Relaxed point defects in Sr3WO6 (P21/c)

Each is one defect in a periodic cell, named by the atoms that it adds and removes. Nearby atoms may have rearranged, and its site needn't be the most stable one. Unless it was free, the lattice is the bulk crystal's, which may come from another functional.

One O vacancy (O47Sr24W8, charge +2), loosely relaxed in r2SCAN:
79
Lattice="-11.6427 0 0.0102 -5.8266 6.0704 -8.3452 -5.8266 -6.0704 -8.3452" pbc="T T T"
Sr -14.545 -0.295 -14.686
Sr -20.029 -0.375 -14.587
O -16.969 0.263 -14.349
O -12.785 1.109 -13.411
O -12.567 -1.484 -13.21
O -18.402 -1.615 -12.983
O -19.03 1.032 -12.782
O -10.073 -0.824 -12.607
Sr -14.482 2.973 -12.559
Sr -14.536 -2.985 -12.536
Sr -8.781 -3.025 -12.523
W -17.417 0.002 -12.494
W -11.722 -0.004 -12.353
Sr -8.773 3.016 -12.431
O -15.795 -0.967 -12.186
O -16.462 1.624 -12.033
O -10.743 1.541 -11.819
O -12.429 -0.389 -10.724
O -17.916 -0.284 -10.656
Sr -8.697 0.264 -10.475
Sr -17.373 -2.774 -10.383
Sr -17.372 3.356 -10.435
Sr -14.857 0.305 -10.25
Sr -11.574 3.412 -10.322
O -8.134 -3.274 -10.202
Sr -11.711 -2.941 -10.239
O -13.963 2.707 -10.175
O -14.149 -3.295 -10.131
O -8.105 2.684 -10.11
O -9.836 -1.52 -9.065
O -15.513 4.629 -8.885
O -9.665 4.638 -8.883
O -10.289 -4.156 -8.711
O -15.608 -1.465 -8.688
O -16.148 1.991 -8.721
O -10.318 1.987 -8.693
O -16.194 -4.113 -8.535
W -8.774 -3.018 -8.396
Sr -11.648 -0.009 -8.361
Sr -11.616 6.034 -8.365
W -14.584 -3.068 -8.269
Sr -5.881 0.05 -8.289
W -14.562 3.028 -8.348
W -8.742 3.017 -8.321
Sr -5.837 6.03 -8.329
O -13.009 -2.004 -7.972
O -7.286 -1.858 -8.018
O -12.972 4.06 -7.969
O -7.731 -4.578 -7.909
O -7.18 4.095 -7.929
O -13.561 -4.647 -7.844
O -13.636 1.402 -7.83
O -7.798 1.441 -7.729
O -9.342 -2.742 -6.574
O -15.141 3.337 -6.541
O -9.36 3.343 -6.517
Sr -5.904 -3.091 -6.449
O -15.094 -2.843 -6.425
Sr -11.724 2.678 -6.266
Sr -5.904 2.681 -6.311
Sr -11.732 -3.327 -6.224
Sr -14.45 -0.348 -6.185
Sr -8.696 -0.292 -6.138
O -11.13 0.218 -6.004
O -5.192 0.261 -5.959
O -6.823 -1.549 -4.711
O -12.646 -1.611 -4.592
O -13.215 1.054 -4.493
O -7.358 1.115 -4.543
W -11.642 -0.01 -4.164
W -5.818 0.021 -4.15
O -10.062 -1.093 -3.855
O -4.288 -1.061 -3.742
O -10.637 1.589 -3.702
O -4.851 1.619 -3.608
O -12.14 -0.231 -2.295
O -6.456 -0.231 -2.345
Sr -8.852 0.299 -2.147
Sr -2.941 0.331 -2.141

One O vacancy (O47Sr24W8, charge +1, atomic moments summing to 0.9 μB), relaxed in r2SCAN:
79
Lattice="-11.6427 0 0.0102 -5.8266 6.0704 -8.3452 -5.8266 -6.0704 -8.3452" pbc="T T T"
Sr -14.502 -0.303 -14.652
Sr -20.051 -0.37 -14.578
O -16.936 0.27 -14.35
O -12.785 1.137 -13.439
O -12.597 -1.526 -13.239
O -18.398 -1.611 -12.994
O -19.01 1.051 -12.814
Sr -14.518 -2.966 -12.556
O -10.037 -0.822 -12.632
Sr -14.463 2.942 -12.576
Sr -8.789 -2.995 -12.515
W -17.415 0.004 -12.503
Sr -8.782 3.009 -12.413
W -11.736 -0.014 -12.312
O -15.796 -0.972 -12.173
O -16.451 1.624 -12.026
O -10.693 1.584 -11.824
O -12.475 -0.404 -10.695
O -17.926 -0.281 -10.664
Sr -8.746 0.259 -10.551
Sr -17.357 -2.774 -10.384
Sr -17.364 3.365 -10.437
Sr -11.57 3.389 -10.351
Sr -11.723 -2.933 -10.259
O -8.119 -3.257 -10.205
Sr -14.867 0.296 -10.237
O -13.977 2.716 -10.18
O -14.17 -3.279 -10.134
O -8.085 2.652 -10.101
O -9.837 -1.518 -9.084
O -15.514 4.641 -8.85
O -9.652 4.629 -8.921
O -10.288 -4.155 -8.741
O -15.628 -1.47 -8.662
O -16.152 1.999 -8.719
O -10.329 1.991 -8.689
O -16.193 -4.123 -8.526
W -8.777 -3.017 -8.4
Sr -11.644 -0.011 -8.371
Sr -11.596 6.021 -8.359
W -14.582 -3.07 -8.265
Sr -5.915 0.064 -8.296
W -14.556 3.025 -8.347
W -8.743 3.011 -8.324
Sr -5.852 6.031 -8.305
O -13.007 -2.008 -7.969
O -7.298 -1.858 -7.991
O -12.964 4.051 -7.976
O -13.557 -4.658 -7.866
O -7.747 -4.579 -7.929
O -7.172 4.08 -7.949
O -13.633 1.39 -7.837
O -7.818 1.441 -7.691
O -9.371 -2.741 -6.581
O -15.113 3.305 -6.536
O -9.382 3.359 -6.53
Sr -5.89 -3.093 -6.422
O -15.07 -2.862 -6.414
Sr -11.729 2.676 -6.269
Sr -5.896 2.701 -6.288
Sr -11.752 -3.333 -6.206
Sr -14.459 -0.346 -6.177
Sr -8.701 -0.301 -6.12
O -11.139 0.212 -6.004
O -5.201 0.259 -5.963
O -6.826 -1.544 -4.704
O -12.649 -1.605 -4.573
O -13.216 1.057 -4.482
O -7.365 1.112 -4.529
W -11.637 -0.006 -4.156
W -5.82 0.024 -4.149
O -10.06 -1.096 -3.85
O -4.278 -1.046 -3.749
O -10.627 1.587 -3.707
O -4.852 1.627 -3.616
O -12.123 -0.216 -2.284
O -6.449 -0.231 -2.342
Sr -8.853 0.3 -2.137
Sr -2.927 0.347 -2.14

One Sr vacancy (O48Sr23W8, charge -2), loosely relaxed in r2SCAN:
79
Lattice="-11.6427 0 0.0102 -5.8266 6.0704 -8.3452 -5.8266 -6.0704 -8.3452" pbc="T T T"
Sr -14.29 -0.376 -14.706
Sr -20.383 -0.325 -14.671
O -11.039 0.233 -14.263
O -16.786 0.275 -14.324
O -18.452 -1.584 -13.073
O -12.615 -1.626 -13.039
O -19.041 1.045 -12.966
O -13.217 1.043 -12.918
W -17.461 0.014 -12.535
W -11.645 -0.001 -12.502
O -15.936 -1.083 -12.107
O -10.118 -1.103 -12.066
O -16.541 1.61 -11.948
O -10.661 1.557 -11.901
O -18.08 -0.292 -10.709
O -12.309 -0.296 -10.688
Sr -14.674 0.308 -10.478
Sr -8.811 0.317 -10.463
Sr -17.432 -2.747 -10.389
Sr -11.577 -2.707 -10.425
Sr -11.552 3.364 -10.382
O -13.981 -3.287 -10.153
O -8.202 -3.288 -10.175
O -13.923 2.686 -10.161
O -8.133 2.783 -10.178
Sr -17.387 3.568 -10.137
O -9.728 -1.398 -8.897
O -15.514 -1.395 -8.844
O -15.407 4.595 -8.847
O -9.696 4.643 -8.842
O -16.137 -4.035 -8.702
O -10.393 -4.026 -8.695
O -16.103 1.974 -8.69
O -10.296 1.976 -8.746
W -14.581 -3.022 -8.337
W -8.784 -3.014 -8.341
Sr -11.649 0.002 -8.348
Sr -5.824 -0.003 -8.342
W -14.511 3.014 -8.346
W -8.714 3.021 -8.349
O -7.185 -1.983 -8.004
O -12.907 4.033 -7.985
O -7.155 4.031 -7.988
O -7.891 -4.603 -7.853
O -13.002 -1.973 -7.934
O -13.598 -4.642 -7.837
O -13.564 1.401 -7.783
O -7.778 1.393 -7.848
Sr -5.911 -3.582 -6.556
O -15.17 -2.779 -6.512
O -9.36 -2.692 -6.522
O -15.098 3.289 -6.516
O -9.306 3.282 -6.529
Sr -11.735 -3.363 -6.302
Sr -11.713 2.707 -6.262
Sr -5.865 2.746 -6.299
Sr -14.474 -0.318 -6.224
Sr -8.629 -0.306 -6.206
O -10.998 0.292 -6.004
O -5.2 0.297 -5.972
O -12.633 -1.563 -4.773
O -6.748 -1.608 -4.749
O -13.179 1.097 -4.611
O -7.354 1.086 -4.588
Sr -8.727 -3.034 -4.169
Sr -2.917 -3.039 -4.178
W -11.646 -0.002 -4.185
W -5.832 -0.015 -4.151
Sr -8.73 3.035 -4.168
Sr -2.916 3.032 -4.178
O -10.065 -1.037 -3.787
O -4.256 -1.048 -3.71
O -10.679 1.63 -3.659
O -4.843 1.58 -3.604
O -6.52 -0.281 -2.368
O -12.235 -0.235 -2.418
Sr -2.895 0.32 -2.009
Sr -9.015 0.377 -1.983
Sr -5.821 0.002 -0.004

One interstitial O atom (O49Sr24W8, charge -2), loosely relaxed in r2SCAN:
81
Lattice="-11.6427 0 0.0102 -5.8266 6.0704 -8.3452 -5.8266 -6.0704 -8.3452" pbc="T T T"
Sr -11.705 -0.002 -16.665
Sr -20.273 -0.037 -14.708
Sr -14.594 -0.282 -14.537
O -17.135 0.283 -14.371
O -11.09 0.236 -14.317
O -12.636 -1.591 -13.05
O -18.39 -1.691 -12.886
O -13.29 1.036 -12.869
O -19.158 0.921 -12.66
Sr -14.567 -2.996 -12.479
Sr -8.831 -2.967 -12.512
W -17.513 -0.003 -12.481
W -11.676 0.005 -12.499
Sr -8.766 3.03 -12.491
O -15.838 -0.938 -12.37
O -16.553 1.647 -12.051
O -10.129 -1.006 -12.04
O -10.766 1.656 -12.026
O -12.296 -0.244 -10.686
O -17.914 -0.287 -10.627
Sr -14.682 0.342 -10.586
Sr -17.418 -2.77 -10.437
Sr -8.71 0.259 -10.397
Sr -17.362 3.343 -10.38
Sr -11.6 3.323 -10.377
Sr -11.694 -2.735 -10.272
O -14.022 -3.292 -10.2
O -8.096 2.707 -10.154
O -14.007 2.774 -10.151
O -8.204 -3.243 -10.131
O -15.531 -1.545 -9.433
O -9.688 4.589 -8.964
O -15.553 4.649 -8.859
O -9.779 -1.415 -8.816
O -10.292 1.943 -8.75
O -16.193 -4.124 -8.676
O -10.322 -4.097 -8.682
O -16.137 1.994 -8.675
W -8.735 3.006 -8.355
O -13.507 -4.72 -8.281
W -14.689 -2.963 -8.305
W -8.782 -3.01 -8.296
Sr -11.715 0.029 -8.343
W -14.579 3.065 -8.313
Sr -17.236 -0.177 -8.221
O -13.099 -1.911 -7.969
O -12.958 4.06 -8.001
O -7.205 4.103 -7.963
O -7.254 -1.934 -7.912
O -7.804 -4.609 -7.783
O -7.737 1.432 -7.814
O -13.617 1.477 -7.723
O -15.839 -1.842 -7.111
O -9.37 3.308 -6.556
O -9.429 -2.738 -6.5
O -15.154 3.419 -6.516
O -14.535 -3.653 -6.409
Sr -11.907 -3.367 -6.363
Sr -5.803 -3.357 -6.295
Sr -8.669 -0.284 -6.251
Sr -5.928 2.776 -6.336
Sr -11.772 2.736 -6.232
Sr -14.421 -0.262 -6.084
O -11.107 0.29 -5.966
O -5.142 0.519 -5.899
O -6.782 -1.524 -4.828
O -12.633 -1.567 -4.666
O -7.395 1.095 -4.565
O -13.204 1.131 -4.416
Sr -8.72 -2.988 -4.196
W -5.827 0.047 -4.186
W -11.635 0.01 -4.124
O -4.238 -1.015 -3.845
O -10.096 -1.045 -3.744
O -10.648 1.597 -3.646
O -4.892 1.611 -3.474
O -6.441 -0.368 -2.407
O -12.256 -0.271 -2.315
Sr -3.011 0.376 -2.138
Sr -8.773 0.404 -2.029
Sr -5.802 -0.029 -0.072

One interstitial O atom (O49Sr24W8, charge -1, atomic moments summing to 0.9 μB), loosely relaxed in r2SCAN:
81
Lattice="-11.6427 0 0.0102 -5.8266 6.0704 -8.3452 -5.8266 -6.0704 -8.3452" pbc="T T T"
Sr -11.704 0 -16.679
Sr -20.305 -0.148 -14.64
Sr -14.575 -0.293 -14.529
O -17.077 0.283 -14.37
O -11.106 0.232 -14.323
O -12.645 -1.587 -13.034
O -18.42 -1.655 -12.91
O -13.278 1.053 -12.869
O -19.132 0.969 -12.725
Sr -14.565 -3.004 -12.47
Sr -8.825 -2.988 -12.515
W -17.502 0.01 -12.494
W -11.678 0.01 -12.497
Sr -8.755 3.047 -12.471
O -15.853 -0.958 -12.33
O -10.124 -1.015 -12.063
O -16.541 1.654 -12.059
O -10.745 1.645 -12.026
O -12.295 -0.241 -10.685
O -17.929 -0.257 -10.639
Sr -14.681 0.372 -10.583
Sr -17.45 -2.754 -10.451
Sr -8.73 0.27 -10.416
Sr -17.378 3.334 -10.369
Sr -11.579 3.326 -10.377
Sr -11.632 -2.704 -10.311
O -13.972 -3.321 -10.176
O -8.12 2.714 -10.159
O -8.218 -3.259 -10.136
O -13.986 2.789 -10.144
O -15.521 -1.542 -9.385
O -15.558 4.646 -8.859
O -9.695 4.594 -8.931
O -9.769 -1.411 -8.829
O -16.189 -4.113 -8.724
O -10.34 -4.079 -8.672
O -10.293 1.944 -8.731
O -16.117 1.977 -8.692
W -14.656 -3.001 -8.353
W -8.785 -3.01 -8.302
Sr -11.71 0.021 -8.335
W -8.733 3.007 -8.348
W -14.574 3.066 -8.316
O -13.544 -4.707 -8.163
Sr -17.298 -0.13 -8.233
O -12.982 4.091 -7.966
O -7.189 4.091 -7.984
O -13.106 -1.932 -7.941
O -7.239 -1.945 -7.932
O -7.808 -4.607 -7.779
O -7.727 1.424 -7.83
O -13.6 1.489 -7.726
O -15.789 -1.895 -7.136
O -9.413 -2.725 -6.5
O -9.335 3.291 -6.538
O -15.173 3.404 -6.515
O -14.664 -3.625 -6.44
Sr -11.848 -3.356 -6.336
Sr -5.87 -3.383 -6.306
Sr -8.683 -0.274 -6.255
Sr -5.938 2.781 -6.32
Sr -11.752 2.749 -6.237
Sr -14.408 -0.218 -6.084
O -11.111 0.297 -5.964
O -5.152 0.494 -5.915
O -6.776 -1.533 -4.829
O -12.64 -1.562 -4.684
O -7.4 1.085 -4.559
O -13.199 1.137 -4.418
Sr -8.717 -2.976 -4.189
W -5.832 0.04 -4.187
W -11.637 0.012 -4.126
O -10.093 -1.041 -3.75
O -4.241 -1.021 -3.849
O -10.649 1.595 -3.629
O -4.888 1.606 -3.493
O -6.443 -0.363 -2.401
O -12.261 -0.283 -2.324
Sr -3.014 0.358 -2.135
Sr -8.79 0.362 -2.048
Sr -5.804 -0.024 -0.062

One interstitial Sr atom (O48Sr25W8, charge +2), relaxed in r2SCAN:
81
Lattice="-11.6427 0 0.0102 -5.8266 6.0704 -8.3452 -5.8266 -6.0704 -8.3452" pbc="T T T"
Sr -20.174 -0.289 -14.665
Sr -14.41 0.017 -14.514
O -17.349 0.553 -14.513
O -10.993 0.624 -14.216
O -12.677 -1.399 -13.254
O -18.317 -1.65 -13.212
W -17.532 0.029 -12.61
O -19.257 0.9 -12.648
O -13.13 1.246 -12.589
O -15.782 -0.778 -12.51
W -11.597 0.114 -12.493
O -10.164 -1.182 -12.378
Sr -8.6 -2.977 -12.225
O -16.717 1.716 -12.098
Sr -8.739 2.933 -11.852
O -10.578 1.425 -11.586
Sr -12.005 -2.81 -11.161
O -17.902 -0.548 -10.809
O -12.267 -0.471 -10.761
Sr -17.079 -2.939 -10.736
Sr -11.992 3.259 -10.647
Sr -8.738 -0.088 -10.471
Sr -14.613 0.327 -10.505
O -14.568 -3.051 -10.287
O -14.484 3.071 -10.282
Sr -17.165 3.461 -10.24
O -7.666 -3.56 -9.857
O -7.565 2.002 -9.7
O -10.11 -2.547 -9.583
O -9.592 3.795 -9.608
O -15.317 -1.034 -8.541
Sr -11.474 -0.449 -8.467
O -16.122 1.923 -8.491
O -9.378 -5.049 -8.441
Sr -11.67 -4.265 -8.425
Sr -6.014 0.107 -8.421
W -14.533 2.985 -8.357
O -16.55 -3.35 -8.324
W -8.684 -3.105 -8.332
W -14.722 -2.851 -8.333
O -13.389 1.431 -8.317
W -8.534 2.826 -8.283
O -15.699 4.579 -8.295
Sr -5.893 -5.565 -8.219
O -14.146 -4.712 -8.203
O -12.878 -2.31 -8.221
O -8.019 -1.348 -8.162
O -9.793 1.362 -8.212
O -12.985 4.093 -8.217
O -7.262 4.32 -8.199
Sr -10.927 5.153 -8.157
O -7.565 -3.844 -6.993
O -10.035 -2.761 -6.942
O -7.532 1.934 -6.935
O -9.618 3.718 -6.868
Sr -5.537 3.271 -6.488
O -14.704 -2.625 -6.371
Sr -11.924 2.459 -6.395
O -14.655 2.889 -6.416
Sr -14.634 0.052 -6.328
Sr -8.813 -0.027 -6.072
Sr -5.532 -2.826 -5.96
O -11.784 -0.276 -6.01
O -5.541 -0.066 -5.978
Sr -12.185 -2.861 -5.69
Sr -8.764 3.148 -4.675
Sr -8.919 -3.097 -4.636
O -10.565 1.596 -4.493
O -7.106 -1.487 -4.305
O -13.252 1.058 -4.281
O -10.127 -1.108 -4.057
W -11.642 0.048 -4.095
W -5.847 0.026 -4.111
O -7.374 1.169 -4.11
O -4.492 -1.318 -3.87
O -4.649 1.49 -3.916
O -12.785 -1.486 -3.65
Sr -2.935 0.066 -2.302
O -11.382 0.409 -2.245
O -6.042 -0.026 -2.085
Sr -8.637 0.063 -2.078

One interstitial Sr atom (O48Sr25W8, charge +1, atomic moments summing to 0.9 μB), loosely relaxed in r2SCAN:
81
Lattice="-11.6427 0 0.0102 -5.8266 6.0704 -8.3452 -5.8266 -6.0704 -8.3452" pbc="T T T"
Sr -11.478 -0.135 -16.061
Sr -19.986 0.312 -14.733
Sr -14.628 0.502 -14.572
O -17.276 0.716 -14.339
O -12.583 -1.032 -13.923
O -10.577 0.892 -13.902
O -18.34 -1.579 -13.242
O -12.921 1.457 -12.865
O -15.699 -0.734 -12.636
W -11.666 0.013 -12.571
W -17.45 -0.105 -12.502
O -19.131 0.909 -12.454
O -10.344 -1.416 -12.343
Sr -14.574 2.985 -12.009
Sr -9.031 2.734 -11.855
O -16.593 1.561 -11.727
O -12.719 -0.87 -11.249
O -10.77 1.049 -11.158
Sr -11.398 -3.198 -10.781
O -17.662 -0.738 -10.726
Sr -8.692 -0.421 -10.583
O -8.28 -3.049 -10.385
O -14.931 -2.927 -10.36
Sr -11.811 3.313 -10.445
Sr -14.959 -0.293 -10.307
Sr -17.423 3.498 -10.141
Sr -17.455 -3.267 -10.011
O -13.747 1.89 -9.753
O -7.879 1.923 -9.67
O -9.632 4.044 -9.663
O -15.009 4.239 -9.717
O -10.152 -1.637 -8.957
Sr -11.875 0.219 -9.04
O -13.092 -4.258 -8.863
O -9.923 -4.506 -8.785
W -8.677 -3.011 -8.463
O -13.484 -1.479 -8.497
O -16.219 2.119 -8.474
O -15.674 -4.586 -8.357
W -14.601 -3.033 -8.443
Sr -6.162 0.298 -8.404
W -14.522 3.018 -8.326
W -8.742 2.982 -8.275
O -7.229 4.172 -8.321
Sr -11.266 5.735 -8.316
O -10.243 1.766 -8.165
O -16.107 -1.883 -8.134
O -12.824 3.925 -8.143
O -7.242 -4.319 -8.022
O -7.588 -1.521 -8
Sr -11.561 -2.921 -7.608
O -13.912 1.751 -7.025
O -15.318 4.142 -6.958
O -7.878 1.901 -6.942
O -9.615 4.097 -6.942
O -14.055 -3.152 -6.546
O -9.279 -3.024 -6.512
Sr -9.112 -0.357 -6.302
Sr -11.643 2.614 -6.343
Sr -5.718 2.81 -6.257
Sr -5.989 -2.861 -6.218
O -5.421 0.234 -6.074
O -11.742 -0.637 -5.977
Sr -14.452 -0.501 -6.035
Sr -11.952 -3.131 -4.905
O -7.397 -1.094 -4.604
Sr -14.468 3.029 -4.641
Sr -8.59 3.333 -4.636
O -10.271 1.249 -4.487
O -13.031 1.166 -4.395
O -4.778 -1.659 -4.297
W -5.835 -0.023 -4.241
W -11.625 -0.012 -4.106
O -6.913 1.61 -4.128
O -10.427 -1.464 -3.881
O -4.318 1.148 -3.848
O -13.141 -1.441 -3.708
O -6.138 -0.303 -2.361
Sr -8.631 0.458 -2.287
Sr -2.68 0.222 -2.171
O -11.639 0.266 -2.212

O in place of one Sr atom (O49Sr23W8, charge +2), loosely relaxed in r2SCAN:
80
Lattice="-11.6427 0 0.0102 -5.8266 6.0704 -8.3452 -5.8266 -6.0704 -8.3452" pbc="T T T"
Sr -22.992 -0.134 -16.438
Sr -14.516 -0.218 -14.768
Sr -20.159 -0.449 -14.386
O -16.997 -0.053 -14.198
O -10.606 0.804 -14.106
O -12.437 -1.359 -13.684
O -13.077 1.13 -13.12
O -18.426 -1.708 -12.817
Sr -9.096 2.806 -12.74
W -11.628 0.018 -12.611
O -19.268 0.916 -12.575
W -17.645 0.117 -12.428
Sr -14.099 -2.804 -12.321
O -10.086 -1.094 -12.154
O -16.743 1.731 -12.197
O -15.571 -0.808 -12.131
Sr -14.491 2.812 -12.129
O -10.875 1.391 -11.459
O -12.501 -0.786 -11.077
O -15.048 -0.594 -10.846
Sr -17.699 -3.082 -10.584
O -17.855 -0.375 -10.65
Sr -17.644 3.373 -10.449
Sr -8.776 0.203 -10.281
O -8.532 2.836 -10.265
Sr -11.415 3.513 -10.288
O -8.548 -3.26 -10.222
Sr -11.233 -2.75 -10.247
O -15.515 -1.563 -9.997
O -13.567 -3.585 -9.899
O -13.626 2.425 -9.829
O -15.361 4.572 -9.239
O -15.899 -4.126 -8.881
Sr -12.308 0.423 -8.903
O -16.204 2.078 -8.722
O -9.792 -1.424 -8.591
O -9.799 4.688 -8.645
O -10.42 2.024 -8.452
Sr -17.059 -0.172 -8.373
W -8.787 3.022 -8.363
Sr -11.781 -5.945 -8.261
O -10.318 -4.049 -8.292
W -8.69 -3.008 -8.316
O -7.094 -1.951 -8.275
W -14.626 3.047 -8.322
O -7.184 4.108 -8.276
W -14.384 -3.19 -8.226
O -7.601 -4.629 -8.06
O -7.729 1.392 -8.099
O -13.168 -1.76 -7.969
O -13.11 4.205 -7.774
O -13.791 1.658 -7.26
O -13.549 -4.383 -7.151
O -15.549 -2.291 -7.01
O -15.532 3.655 -6.674
Sr -6.088 2.611 -6.548
O -8.865 -2.781 -6.402
O -9 3.225 -6.443
Sr -6.189 -3.22 -6.336
Sr -8.851 -0.155 -6.315
Sr -11.388 -2.727 -6.24
Sr -11.551 2.778 -6.232
O -11.421 0.059 -6.063
Sr -14.35 -0.333 -5.968
O -5.198 0.292 -5.951
O -7.398 1.043 -4.589
O -6.785 -1.63 -4.482
O -12.785 -1.622 -4.413
Sr -14.72 2.912 -4.413
W -11.615 -0.018 -4.16
W -5.818 -0.003 -4.17
O -13.198 1.075 -4.207
O -10.103 -1.192 -4.042
O -10.513 1.572 -3.943
O -4.235 -1.075 -3.797
O -4.894 1.561 -3.543
Sr -8.861 0.307 -2.395
O -6.403 -0.215 -2.303
O -11.882 -0.134 -2.238
Sr -2.803 0.162 -2.047

O in place of one Sr atom (O49Sr23W8, charge -2), loosely relaxed in r2SCAN:
80
Lattice="-11.6427 0 0.0102 -5.8266 6.0704 -8.3452 -5.8266 -6.0704 -8.3452" pbc="T T T"
Sr -20.644 -0.245 -14.979
Sr -14.294 -0.379 -14.675
O -16.83 0.192 -14.367
O -11.142 0.234 -14.13
O -12.607 -1.68 -13.007
O -19.101 0.931 -13.044
O -18.421 -1.697 -12.924
O -13.315 0.972 -12.79
W -17.506 -0.013 -12.583
Sr -8.802 2.927 -12.563
Sr -14.538 -3.038 -12.466
W -11.707 -0.03 -12.386
Sr -14.452 3.084 -12.422
O -15.943 -1.091 -12.176
O -16.58 1.641 -12.088
O -10.179 -1.128 -11.926
O -10.714 1.503 -11.753
O -18.016 -0.217 -10.704
Sr -17.632 -2.729 -10.584
O -12.433 -0.413 -10.626
Sr -14.759 0.309 -10.571
Sr -11.48 -2.728 -10.427
Sr -8.787 0.272 -10.389
Sr -11.475 3.395 -10.339
O -8.398 -3.243 -10.217
O -8.189 2.775 -10.204
Sr -17.404 3.506 -10.176
O -13.89 -3.213 -10.134
O -13.753 2.532 -10.094
O -15.346 4.471 -9.034
O -16.187 -3.807 -8.884
O -15.388 -1.36 -8.819
O -16.04 1.883 -8.784
O -9.683 4.652 -8.823
O -9.755 -1.35 -8.747
O -10.301 2 -8.67
O -10.473 -3.972 -8.571
Sr -11.715 0.099 -8.393
W -14.487 2.949 -8.354
W -8.693 3.03 -8.355
O -16.387 -5.172 -8.322
W -8.815 -3.015 -8.331
W -14.368 -2.884 -8.327
Sr -17.421 -0.061 -8.3
O -7.181 -2.022 -8.115
O -13.628 -4.616 -7.952
O -7.129 4.019 -8.02
O -7.95 -4.639 -7.927
O -7.752 1.371 -7.912
O -12.925 4.032 -7.946
O -12.875 -1.954 -7.81
O -13.574 1.424 -7.578
Sr -5.92 -3.684 -6.725
O -15.153 -2.855 -6.572
O -15.241 3.364 -6.602
O -9.24 -2.733 -6.459
O -9.226 3.256 -6.511
Sr -5.955 2.703 -6.295
Sr -11.59 -3.372 -6.176
Sr -8.704 -0.29 -6.24
Sr -11.664 2.727 -6.235
Sr -14.477 -0.327 -6.093
O -11.099 0.256 -6.014
O -5.165 0.315 -5.974
O -6.739 -1.603 -4.821
O -12.675 -1.6 -4.713
O -7.347 1.08 -4.641
O -13.226 1.09 -4.482
Sr -3.014 3.058 -4.299
W -11.664 -0.024 -4.173
W -5.853 -0.037 -4.168
O -10.068 -1.043 -3.834
O -4.265 -1.094 -3.74
O -10.688 1.622 -3.711
O -4.841 1.532 -3.588
O -12.193 -0.263 -2.396
O -6.558 -0.314 -2.403
Sr -2.862 0.309 -2.058
Sr -9.129 0.426 -1.957
Sr -5.851 0.007 -0.028

O in place of one Sr atom (O49Sr23W8, charge -4), loosely relaxed in r2SCAN:
80
Lattice="-11.6427 0 0.0102 -5.8266 6.0704 -8.3452 -5.8266 -6.0704 -8.3452" pbc="T T T"
Sr -17.457 0.014 -16.581
Sr -20.218 -0.357 -14.539
Sr -14.552 -0.35 -14.533
O -10.965 0.306 -14.359
O -16.879 0.413 -14.21
O -18.464 -1.608 -13.101
O -12.64 -1.537 -13.134
O -13.162 1.1 -13.04
O -19.378 0.699 -12.6
Sr -20.089 2.932 -12.611
Sr -20.291 -2.946 -12.47
W -11.647 0.032 -12.547
O -17.489 2.247 -12.547
Sr -14.488 -2.915 -12.379
O -16.098 -1.209 -12.338
W -17.508 0.182 -12.31
Sr -14.915 2.536 -12.277
O -10.143 -1.116 -12.168
O -10.662 1.676 -12.098
O -16.384 0.915 -10.96
O -18.362 -0.606 -10.678
O -12.074 -0.197 -10.737
Sr -17.35 -2.776 -10.542
Sr -8.922 0.296 -10.478
Sr -11.538 3.362 -10.484
Sr -11.464 -2.678 -10.356
Sr -17.373 3.315 -10.316
O -8.168 2.802 -10.19
O -13.763 -3.451 -10.132
O -8.116 -3.372 -10.108
O -13.937 2.858 -10.052
O -15.608 -1.669 -8.954
O -15.967 -4.263 -8.87
O -15.442 4.721 -8.814
O -9.659 4.666 -8.778
O -10.256 -4.098 -8.666
O -9.724 -1.479 -8.742
Sr -17.229 0.068 -8.707
O -10.302 2.021 -8.749
W -14.535 -3.072 -8.374
Sr -11.774 0.119 -8.374
O -16.202 2.199 -8.444
W -8.633 -3.05 -8.29
W -8.694 2.996 -8.341
W -14.529 3.059 -8.272
Sr -17.404 6.058 -8.322
O -13.022 -1.907 -8.051
O -7.109 4.053 -8.026
O -7.118 -1.961 -7.944
O -7.733 1.39 -7.907
O -12.966 4.137 -7.85
O -7.716 -4.683 -7.81
O -13.496 -4.588 -7.673
O -13.59 1.514 -7.633
O -15.151 -2.762 -6.557
Sr -11.585 -3.201 -6.479
O -9.184 3.231 -6.502
O -9.144 -2.859 -6.431
O -15.14 3.384 -6.421
Sr -5.853 2.694 -6.304
Sr -8.528 -0.402 -6.202
Sr -14.518 -0.279 -6.168
Sr -11.635 2.838 -6.156
Sr -5.914 -3.329 -6.148
O -5.298 0.199 -6.027
O -10.908 0.297 -6.024
O -12.669 -1.386 -4.949
O -6.788 -1.627 -4.531
O -7.345 1.053 -4.513
O -13.087 1.168 -4.525
W -11.575 -0.016 -4.236
W -5.78 -0.016 -4.172
O -4.166 -1.066 -3.868
O -10.088 -1.167 -3.812
O -10.524 1.536 -3.676
O -4.792 1.584 -3.664
O -12.219 -0.324 -2.409
O -6.269 -0.252 -2.304
Sr -8.749 0.235 -2.174
Sr -2.974 0.285 -2.106
